Relaxed point defects in HgSb2 (P-3m1)

Each is one defect in a periodic cell, named by the atoms that it adds and removes. Nearby atoms may have rearranged, and its site needn't be the most stable one. Unless it was free, the lattice is the bulk crystal's, which may come from another functional.

One interstitial H atom (HHg12Sb24), relaxed in r2SCAN+rVV10 with the lattice free:
37
Lattice="8.4641 0 0 0 -0.0794 -16.6603 12.6962 7.2895 -16.6247" pbc="T T T"
Sb 14.805 6.064 -25.784
Sb 19.056 6.064 -25.784
Sb 12.698 4.809 -24.178
Sb 16.93 4.852 -24.144
Hg 10.597 3.574 -22.225
Hg 14.8 3.574 -22.225
Hg 12.698 7.223 -22.223
Hg 16.93 7.243 -22.203
Sb 4.234 2.234 -20.328
Sb 8.466 2.335 -20.291
Sb 10.589 6.013 -20.272
Sb 14.807 6.013 -20.272
Sb 2.12 1.085 -18.66
Sb 6.349 1.085 -18.66
Sb 12.698 4.724 -18.65
Sb 8.466 4.771 -18.647
Hg 12.698 6.954 -16.828
Hg 10.57 3.627 -16.668
Hg 14.827 3.627 -16.668
H 8.466 1.112 -15.749
Sb 12.698 2.488 -14.702
Sb 8.466 2.605 -14.656
Sb 14.83 6.156 -14.634
Sb 19.031 6.156 -14.634
Sb 6.375 1.27 -13.084
Sb 10.557 1.27 -13.084
Sb 12.698 4.896 -13.024
Sb 16.93 5.148 -12.877
Hg 8.466 0.033 -11.106
Hg 4.234 0.074 -11.073
Hg 10.568 3.682 -11.088
Hg 14.828 3.682 -11.088
Sb 4.234 2.398 -9.189
Sb 8.466 2.469 -9.127
Sb 6.349 1.21 -7.511
Sb 10.584 1.21 -7.511
Hg 4.234 0.002 -0.016

One interstitial Ni atom (Hg24NiSb48), relaxed in r2SCAN+rVV10 with the lattice free:
73
Lattice="0 0 11.1075 12.6318 7.293 0 -12.6318 7.293 0" pbc="T T T"
Hg -2.108 10.932 0.02
Hg 6.314 10.932 0.02
Sb -0.055 2.393 1.905
Sb -2.127 6.081 1.902
Sb 2.103 6.13 1.905
Sb 6.333 6.081 1.902
Sb -8.371 9.686 1.905
Sb 2.103 13.34 1.902
Sb -6.32 6.08 1.965
Sb 10.526 6.08 1.965
Sb -4.223 9.713 1.965
Sb 0.006 9.709 1.965
Sb 4.2 9.709 1.965
Sb 8.429 9.713 1.965
Ni 2.103 3.639 2.784
Sb -4.203 4.858 3.602
Sb 8.409 4.858 3.602
Sb -2.106 8.49 3.602
Sb 6.312 8.49 3.602
Sb 0.006 12.154 3.602
Sb 4.2 12.154 3.602
Sb -0.055 4.885 3.662
Sb 4.261 4.885 3.662
Sb -10.529 8.44 3.662
Sb -6.299 8.489 3.666
Sb 2.103 8.523 3.666
Sb 10.505 8.489 3.666
Hg -2.108 10.932 5.548
Hg 6.314 10.932 5.548
Hg -2.109 3.634 5.577
Hg 2.103 3.639 5.607
Hg -8.419 7.286 5.577
Hg -4.198 7.276 5.569
Hg 0.001 7.289 5.577
Hg 4.205 7.289 5.577
Hg 8.404 7.276 5.569
Hg -6.317 10.927 5.577
Hg 2.103 10.949 5.569
Hg -0.007 14.579 5.577
Sb -4.211 2.43 7.501
Sb 0.001 2.425 7.508
Sb -6.325 6.068 7.501
Sb -2.123 6.078 7.501
Sb 2.103 6.066 7.508
Sb 6.329 6.078 7.501
Sb -8.427 9.718 7.508
Sb -4.214 9.723 7.501
Sb -0.008 9.711 7.501
Sb 4.214 9.711 7.501
Sb 2.103 13.345 7.501
Sb -2.101 13.361 7.501
Sb -4.211 4.847 9.173
Sb -8.418 4.859 9.173
Sb 0.001 4.852 9.167
Sb 4.205 4.852 9.167
Sb -10.529 8.505 9.167
Sb -6.303 8.492 9.174
Sb -2.101 8.503 9.173
Sb 2.103 8.518 9.174
Sb 6.307 8.503 9.173
Sb 10.509 8.492 9.174
Sb -4.214 12.14 9.173
Sb -0.008 12.152 9.173
Hg -2.109 3.643 11.098
Hg 2.103 3.639 11.068
Hg -8.427 7.282 11.098
Hg -4.228 7.294 11.106
Hg -0.007 7.284 11.098
Hg 4.213 7.284 11.098
Hg 8.434 7.294 11.106
Hg -6.317 10.936 11.098
Hg 2.103 10.914 11.106
Hg 0.001 14.575 11.098

One interstitial O atom (Hg24OSb48), relaxed in r2SCAN+rVV10 with the lattice free:
73
Lattice="-0.0379 -0.022 11.1059 0.0413 14.6407 -0.0303 -12.6999 7.2845 0.0304" pbc="T T T"
Hg -8.476 7.279 0.022
Hg -4.22 7.296 0.002
Hg -10.577 10.919 0.022
Hg -8.435 14.597 0.002
Hg -12.655 21.91 0.005
Sb -8.024 9.967 1.81
Sb -2.122 6.05 1.934
Sb -6.392 6.092 1.938
Sb -4.166 9.725 1.946
Sb -0.014 9.677 1.9
Sb -10.564 13.317 1.938
Sb -6.304 13.429 1.946
Sb -2.103 13.385 1.941
Sb -8.465 17.036 1.934
Sb -4.27 17.049 1.9
Sb -0.122 2.386 1.987
Sb -10.638 20.6 1.987
O -9.704 8.997 2.115
Sb -4.249 4.858 3.58
Sb -6.305 8.514 3.624
Sb -2.069 8.477 3.597
Sb -12.688 12.137 3.62
Sb -0.002 12.097 3.573
Sb -8.422 12.181 3.624
Sb -4.196 12.177 3.595
Sb -10.561 15.79 3.58
Sb -2.168 15.849 3.573
Sb -6.337 15.869 3.597
Sb -8.435 19.483 3.59
Sb -10.783 8.374 3.703
Hg -2.141 3.643 5.541
Hg -8.481 7.344 5.489
Hg -10.524 10.883 5.489
Hg -2.117 10.914 5.541
Hg -0.095 14.544 5.511
Hg -4.25 14.609 5.541
Hg -10.559 18.223 5.541
Hg -4.223 7.247 5.558
Hg -6.343 10.937 5.57
Hg -12.685 14.565 5.582
Hg -8.479 14.618 5.558
Hg -6.331 18.272 5.551
Sb -2.071 13.404 7.425
Sb -10.6 6.056 7.502
Sb -6.4 6.069 7.495
Sb -2.132 6.053 7.505
Sb -12.699 9.691 7.502
Sb -8.496 9.694 7.539
Sb -4.231 9.703 7.474
Sb -10.588 13.321 7.495
Sb -6.355 13.383 7.474
Sb -12.69 16.996 7.508
Sb -8.468 17.026 7.505
Sb -4.228 17.052 7.477
Sb -2.121 1.189 9.134
Sb -0.023 4.835 9.125
Sb -6.333 8.52 9.147
Sb -2.112 8.508 9.139
Sb -8.432 12.154 9.147
Sb -4.164 12.195 9.067
Sb -6.331 15.816 9.139
Sb -12.674 19.468 9.134
Sb -8.468 19.462 9.125
Sb -4.26 4.855 9.154
Sb -10.6 8.479 9.198
Sb -10.569 15.783 9.154
Hg -6.101 11.077 10.948
Hg -6.405 3.633 11.101
Hg -2.162 3.602 11.094
Hg -2.113 10.957 11.07
Hg -12.699 14.536 11.101
Hg -4.21 14.591 11.07
Hg -10.605 18.226 11.094

One interstitial N atom (Hg24NSb48), relaxed in r2SCAN+rVV10 with the lattice free:
73
Lattice="0.07 0.0403 11.1669 0.1091 14.5425 0.0552 -12.6486 7.1769 -0.055" pbc="T T T"
Hg -8.416 7.184 0.013
Hg -10.589 10.777 0.032
Hg -4.07 7.148 0.068
Hg 0.034 7.279 0.069
Hg -6.192 10.825 0.05
Hg -8.35 14.561 0.05
Hg -10.473 18.238 0.068
Sb -0.467 2.142 1.495
Sb -8.337 9.66 1.949
Sb -10.43 13.286 1.949
Sb -6.265 6.019 1.98
Sb -10.595 6.189 2.016
Sb -4.1 9.599 1.985
Sb -2.089 13.211 2.005
Sb -6.214 13.303 1.977
Sb -12.548 16.901 1.98
Sb -4.231 16.922 2.005
Sb -8.365 16.986 1.985
Sb -1.917 5.889 2.071
N -11.785 10.087 2.795
Sb -4.167 4.782 3.639
Sb -8.464 4.884 3.618
Sb -6.272 8.445 3.62
Sb -8.315 12.09 3.601
Sb -10.45 15.682 3.62
Sb -2.121 15.666 3.606
Sb -1.982 8.388 3.673
Sb -10.505 8.705 3.727
Sb -12.341 11.886 3.727
Sb -4.168 12.012 3.659
Sb 0.078 12.16 3.694
Sb -6.309 15.721 3.659
Hg -0.015 0.109 5.52
Hg -2.002 3.55 5.52
Hg -6.338 3.645 5.553
Hg -4.156 7.242 5.583
Hg -8.342 7.275 5.601
Hg -1.991 10.848 5.608
Hg -6.273 10.852 5.636
Hg -12.498 14.474 5.601
Hg -8.366 14.478 5.636
Hg -4.166 14.486 5.611
Hg -10.434 18.117 5.583
Hg -10.292 10.949 5.77
Sb -10.522 6.031 7.454
Sb -2.017 6.031 7.509
Sb -6.281 6.068 7.511
Sb -12.552 9.644 7.543
Sb -1.977 13.335 7.538
Sb -12.513 16.862 7.512
Sb -4.068 16.956 7.538
Sb -4.125 9.673 7.562
Sb -6.236 13.29 7.613
Sb -8.313 16.927 7.562
Sb -8.312 9.671 7.675
Sb -10.408 13.302 7.675
Sb -8.413 4.842 9.132
Sb -4.151 4.828 9.173
Sb -10.485 8.388 9.197
Sb -1.993 8.452 9.188
Sb -4.078 12.107 9.221
Sb 0.126 12.151 9.228
Sb -6.181 15.751 9.221
Sb -1.972 15.752 9.209
Sb 0.043 4.885 9.252
Sb -6.176 8.422 9.262
Sb -8.294 12.102 9.344
Sb -10.422 15.777 9.263
Hg -6.315 3.662 11.115
Hg -2.201 3.795 11.087
Hg -12.441 21.533 11.087
Hg -1.965 10.86 11.17
Hg -4.05 14.552 11.175

One interstitial C atom (CHg24Sb48), relaxed in r2SCAN+rVV10 with the lattice free:
73
Lattice="0 -0.0001 11.3499 12.5444 7.2425 0 -12.5444 7.2425 0.0001" pbc="T T T"
Hg -4.133 7.24 0.041
Hg 0.002 7.197 0.015
Hg 4.136 7.24 0.041
Hg -8.4 7.263 0.015
Hg 8.403 7.263 0.015
Hg -6.295 10.822 0.041
Hg 6.298 10.822 0.041
Hg -2.112 10.903 0.041
Hg 2.115 10.903 0.041
Sb 0.002 2.413 0.9
Sb -6.296 6.048 1.989
Sb 6.299 6.048 1.989
Sb 0.002 9.626 1.989
Sb -4.18 9.655 1.992
Sb 4.183 9.655 1.992
Sb -4.042 2.423 2.056
Sb 4.045 2.423 2.056
Sb -2.029 5.909 2.056
Sb 2.032 5.909 2.056
Sb -10.53 6.148 2.056
Sb 10.533 6.148 2.056
C 0.002 2.413 3.039
Sb -8.417 4.88 3.659
Sb -4.231 4.856 3.68
Sb 4.234 4.856 3.68
Sb 8.42 4.88 3.659
Sb -2.071 8.374 3.659
Sb 2.074 8.374 3.659
Sb -6.344 8.47 3.659
Sb 6.347 8.47 3.659
Sb 0.002 12.01 3.68
Sb -1.835 1.352 3.794
Sb 1.838 1.352 3.794
Sb 0.002 4.533 3.794
Hg -8.349 7.233 5.673
Hg 8.352 7.233 5.673
Hg -4.24 7.282 5.658
Hg 0.002 7.256 5.673
Hg 4.243 7.282 5.658
Hg -2.095 10.789 5.658
Hg 2.098 10.789 5.658
Hg -6.205 10.893 5.658
Hg 6.208 10.893 5.658
Hg -2.191 3.678 5.759
Hg 2.194 3.678 5.759
Hg 0.002 14.366 5.76
Sb -6.297 6.049 7.644
Sb 6.3 6.049 7.644
Sb 0.002 9.625 7.644
Sb 0.002 2.413 7.676
Sb -2.132 6.07 7.663
Sb 2.135 6.07 7.663
Sb -8.308 9.674 7.663
Sb -4.18 9.655 7.69
Sb 4.183 9.655 7.69
Sb 8.311 9.674 7.663
Sb -2.099 13.221 7.663
Sb 2.102 13.221 7.663
Sb -8.343 4.832 9.35
Sb 8.346 4.832 9.35
Sb 0.002 4.876 9.259
Sb -10.41 8.423 9.259
Sb -6.267 8.43 9.35
Sb 6.27 8.43 9.35
Sb 10.413 8.423 9.259
Sb -2.075 8.461 9.35
Sb 2.078 8.461 9.35
Sb -4.184 4.829 9.387
Sb 4.187 4.829 9.387
Sb 0.002 12.065 9.387
Hg -2.271 3.724 11.233
Hg 2.274 3.724 11.233
Hg 0.002 14.274 11.233

One interstitial B atom (BHg24Sb48), relaxed in r2SCAN+rVV10 with the lattice free:
73
Lattice="0 -0.0001 11.3463 12.5689 7.2566 0 -12.5689 7.2566 0.0001" pbc="T T T"
Hg -2.122 3.645 0.001
Hg -4.118 7.231 0.021
Hg 8.313 7.231 0.021
Hg -0.01 7.328 0.021
Hg 4.205 7.328 0.021
Hg -2.148 10.837 0.021
Hg 2.098 10.85 0.001
Hg 6.343 10.837 0.021
Hg -6.251 10.902 0.001
Sb 0.2 2.305 1.873
Sb -10.471 6.274 1.874
Sb -8.574 9.561 1.874
Sb -4.124 2.401 2.025
Sb -6.222 6.012 2.011
Sb -2.046 6.001 2.025
Sb 6.241 6.001 2.024
Sb 2.098 6.116 2.011
Sb -4.249 9.658 2.025
Sb 0.019 9.738 2.025
Sb 4.176 9.738 2.025
Sb -2.152 13.269 2.011
B -10.471 8.466 2.603
Sb -1.964 1.203 3.605
Sb 0.072 4.73 3.605
Sb 4.124 4.73 3.605
Sb -8.435 4.951 3.605
Sb -6.409 8.46 3.605
Sb 0.062 12.207 3.605
Sb -4.158 4.821 3.704
Sb -2.092 8.466 3.686
Sb 2.098 8.499 3.704
Sb 6.287 8.466 3.686
Sb -4.215 12.077 3.704
Sb -10.471 8.466 4.803
Hg -0.018 7.208 5.638
Hg 4.213 7.208 5.638
Hg -4.218 7.298 5.638
Hg 8.413 7.298 5.638
Hg -2.04 10.89 5.638
Hg 6.235 10.89 5.638
Hg -2.029 3.592 5.667
Hg -6.344 10.848 5.667
Hg 2.098 10.957 5.667
Hg 2.098 3.83 5.796
Hg -8.201 7.155 5.796
Hg -0.173 14.411 5.796
Sb 2.098 6.038 7.64
Sb -6.289 6.051 7.64
Sb -2.085 13.308 7.64
Sb -4.188 2.442 7.672
Sb -2.113 6.036 7.672
Sb 6.309 6.036 7.672
Sb -4.185 9.699 7.672
Sb 0.023 9.662 7.672
Sb 4.173 9.662 7.672
Sb -0.034 2.44 7.802
Sb -8.339 9.696 7.802
Sb 2.098 13.26 7.802
Sb -2.092 8.466 9.316
Sb 6.287 8.466 9.316
Sb -4.161 4.823 9.386
Sb -0.019 4.902 9.359
Sb 4.214 4.902 9.359
Sb -10.471 8.466 9.396
Sb -6.214 8.452 9.359
Sb 2.098 8.495 9.386
Sb 10.41 8.452 9.359
Sb -0.043 12.042 9.359
Sb 4.238 12.042 9.359
Sb -4.212 12.079 9.386
Hg 2.098 3.77 11.276
Hg -8.253 7.185 11.276
Hg -0.121 14.441 11.276

One interstitial F atom (FHg24Sb48), relaxed in r2SCAN+rVV10 with the lattice free:
73
Lattice="0.0558 -0.0713 11.2214 12.6568 7.2853 0.018 -0.0183 14.6025 -0.0954" pbc="T T T"
Hg 12.628 21.836 -0.075
Sb 6.188 13.444 1.699
Sb 8.466 9.681 1.847
Sb 10.612 13.363 1.82
Sb 6.367 6.048 1.935
Sb 2.11 6.071 1.911
Sb 0.022 9.736 1.92
Sb 4.23 9.692 1.912
Sb 2.094 13.356 1.913
Sb 4.226 17.025 1.875
Sb 8.47 17.002 1.892
Sb 0.02 2.403 1.965
Sb 10.563 6.078 2.041
Sb 8.363 12.23 3.302
Sb 4.232 12.178 3.511
Sb 12.665 12.168 3.545
Sb 6.309 15.786 3.501
Sb 2.119 1.224 3.632
Sb 4.224 4.885 3.57
Sb 2.114 8.502 3.59
Sb 6.363 8.513 3.563
Sb 10.533 8.534 3.622
Sb 10.561 15.769 3.55
Sb 12.642 19.464 3.597
Sb 8.433 4.84 3.656
Hg 4.279 7.256 5.55
Hg 2.188 10.935 5.526
Hg 6.34 10.913 5.514
Hg 9.783 11.093 5.462
Hg 4.25 14.55 5.522
Hg 8.454 14.509 5.493
Hg 6.296 18.164 5.501
Hg 10.559 18.174 5.511
Hg 0.046 -0.007 5.602
Hg 2.279 3.599 5.584
Hg 0.033 7.217 5.551
Hg 8.45 7.25 5.603
F 12.057 10.478 5.97
Sb 2.193 5.992 7.524
Sb 4.3 9.627 7.531
Sb 0.068 9.653 7.465
Sb 10.614 13.247 7.526
Sb 2.187 13.317 7.533
Sb 6.412 13.273 7.517
Sb 8.493 16.927 7.469
Sb 10.609 20.58 7.465
Sb 0.274 2.26 7.632
Sb 6.381 5.973 7.569
Sb 8.506 9.604 7.63
Sb 4.272 16.898 7.554
Sb 0.035 12.081 9.134
Sb 10.606 15.715 9.11
Sb 8.497 19.378 9.122
Sb 0.074 4.765 9.162
Sb 4.277 4.789 9.23
Sb 2.153 8.449 9.157
Sb 6.341 8.397 9.244
Sb 10.667 8.44 9.199
Sb 4.271 12.065 9.153
Sb 8.48 12.092 9.223
Sb 6.419 15.74 9.154
Sb 2.294 15.648 9.34
Hg 0.085 7.276 11.11
Hg 6.366 10.835 11.148
Hg 2.17 10.864 11.143
Hg 4.248 14.518 11.141
Hg 8.518 14.55 11.132
Hg 10.609 18.149 11.138
Hg 6.41 18.158 11.115
Hg 2.158 3.574 11.194
Hg 4.286 7.215 11.179
Hg 8.543 7.162 11.162
Hg 10.665 10.833 11.16
